Relaxed surfaces of Ba3AlAs3 (Cmce)

Miller indices refer to the conventional cell with roughly a = 19.9 Å, b = 6.8 Å, c = 13.2 Å. A slab's termination, or an adsorbate's site, needn't be the most stable one. Unless it was free, the lattice is the bulk crystal's, which may come from another functional.

A (100) slab (4 Al, 12 As and 12 Ba atoms), relaxed in r2SCAN+rVV10:
28
Lattice="6.8762 0 0 0 13.301 0 0 0 22.7704" pbc="T T F"
Ba 1.362 1.803 7.944
Ba 4.8 4.847 7.944
Ba 2.076 8.454 7.944
Ba 5.514 11.498 7.944
As 4.807 1.518 8.275
As 1.369 5.132 8.275
As 5.507 8.169 8.275
As 2.069 11.783 8.275
Al 3.438 0 9.743
Al 0 6.65 9.743
As 2.061 1.325 11.385
Ba 5.727 1.998 11.385
Ba 2.289 4.653 11.385
As 5.499 5.326 11.385
As 1.377 7.975 11.385
Ba 4.588 8.648 11.385
Ba 1.15 11.303 11.385
As 4.815 11.976 11.385
Al 3.438 0 13.027
Al 0 6.65 13.027
As 4.807 1.518 14.495
As 1.369 5.132 14.495
As 5.507 8.169 14.495
As 2.069 11.783 14.495
Ba 1.362 1.803 14.826
Ba 4.8 4.847 14.826
Ba 2.076 8.454 14.826
Ba 5.514 11.498 14.826

A (100) slab with O added as an adsorbate (4 Al, 12 As, 12 Ba and 1 O atoms), relaxed in r2SCAN+rVV10 with the first 18 atoms held:
29
Lattice="6.8762 0 0 0 13.301 0 0 0 22.7704" pbc="T T F"
Ba 1.362 1.803 6.694
Ba 4.8 4.847 6.694
Ba 2.076 8.454 6.694
Ba 5.514 11.498 6.694
As 4.807 1.518 7.025
As 1.369 5.132 7.025
As 5.507 8.169 7.025
As 2.069 11.783 7.025
Al 3.438 0 8.493
Al 0 6.65 8.493
As 2.061 1.325 10.135
Ba 5.727 1.998 10.135
Ba 2.289 4.653 10.135
As 5.499 5.326 10.135
As 1.377 7.975 10.135
Ba 4.588 8.648 10.135
Ba 1.15 11.303 10.135
As 4.815 11.976 10.135
Al 3.444 0.016 11.78
Al 6.809 6.713 11.762
As 4.803 1.543 13.24
As 5.525 8.226 13.229
As 2.07 11.799 13.241
As 1.17 5.028 13.25
Ba 1.331 1.691 13.624
Ba 5.49 11.499 13.575
Ba 4.558 4.951 13.673
Ba 2.073 8.406 13.682
O 2.394 6.003 14.245

A (100) slab with O added as an adsorbate (4 Al, 12 As, 12 Ba and 1 O atoms), relaxed in r2SCAN+rVV10 with the first 18 atoms held:
29
Lattice="6.8762 0 0 0 13.301 0 0 0 22.7704" pbc="T T F"
Ba 1.362 1.803 6.694
Ba 4.8 4.847 6.694
Ba 2.076 8.454 6.694
Ba 5.514 11.498 6.694
As 4.807 1.518 7.025
As 1.369 5.132 7.025
As 5.507 8.169 7.025
As 2.069 11.783 7.025
Al 3.438 0 8.493
Al 0 6.65 8.493
As 2.061 1.325 10.135
Ba 5.727 1.998 10.135
Ba 2.289 4.653 10.135
As 5.499 5.326 10.135
As 1.377 7.975 10.135
Ba 4.588 8.648 10.135
Ba 1.15 11.303 10.135
As 4.815 11.976 10.135
Al 3.582 0.045 11.811
Al 0.056 6.662 11.789
As 2.541 11.344 12.956
As 4.905 1.502 13.29
As 1.405 5.078 13.251
As 5.559 8.115 13.264
Ba 1.429 1.882 13.531
Ba 4.833 4.89 13.565
Ba 5.969 11.417 13.636
Ba 2.039 8.465 13.878
O 1.413 11.108 14.421

A (100) slab with S added as an adsorbate (4 Al, 12 As, 12 Ba and 1 S atoms), relaxed in r2SCAN+rVV10 with the first 18 atoms held:
29
Lattice="6.8762 0 0 0 13.301 0 0 0 22.7704" pbc="T T F"
Ba 1.362 1.803 6.694
Ba 4.8 4.847 6.694
Ba 2.076 8.454 6.694
Ba 5.514 11.498 6.694
As 4.807 1.518 7.025
As 1.369 5.132 7.025
As 5.507 8.169 7.025
As 2.069 11.783 7.025
Al 3.438 0 8.493
Al 0 6.65 8.493
As 2.061 1.325 10.135
Ba 5.727 1.998 10.135
Ba 2.289 4.653 10.135
As 5.499 5.326 10.135
As 1.377 7.975 10.135
Ba 4.588 8.648 10.135
Ba 1.15 11.303 10.135
As 4.815 11.976 10.135
Al 0.099 6.581 11.752
Al 3.452 13.298 11.786
As 5.691 8.357 13.085
As 4.822 1.54 13.251
As 1.396 5.15 13.255
As 2.078 11.798 13.259
Ba 1.389 1.815 13.582
Ba 4.826 4.948 13.681
Ba 2.214 8.444 13.77
Ba 5.489 11.593 13.758
S 4.921 7.748 15.136
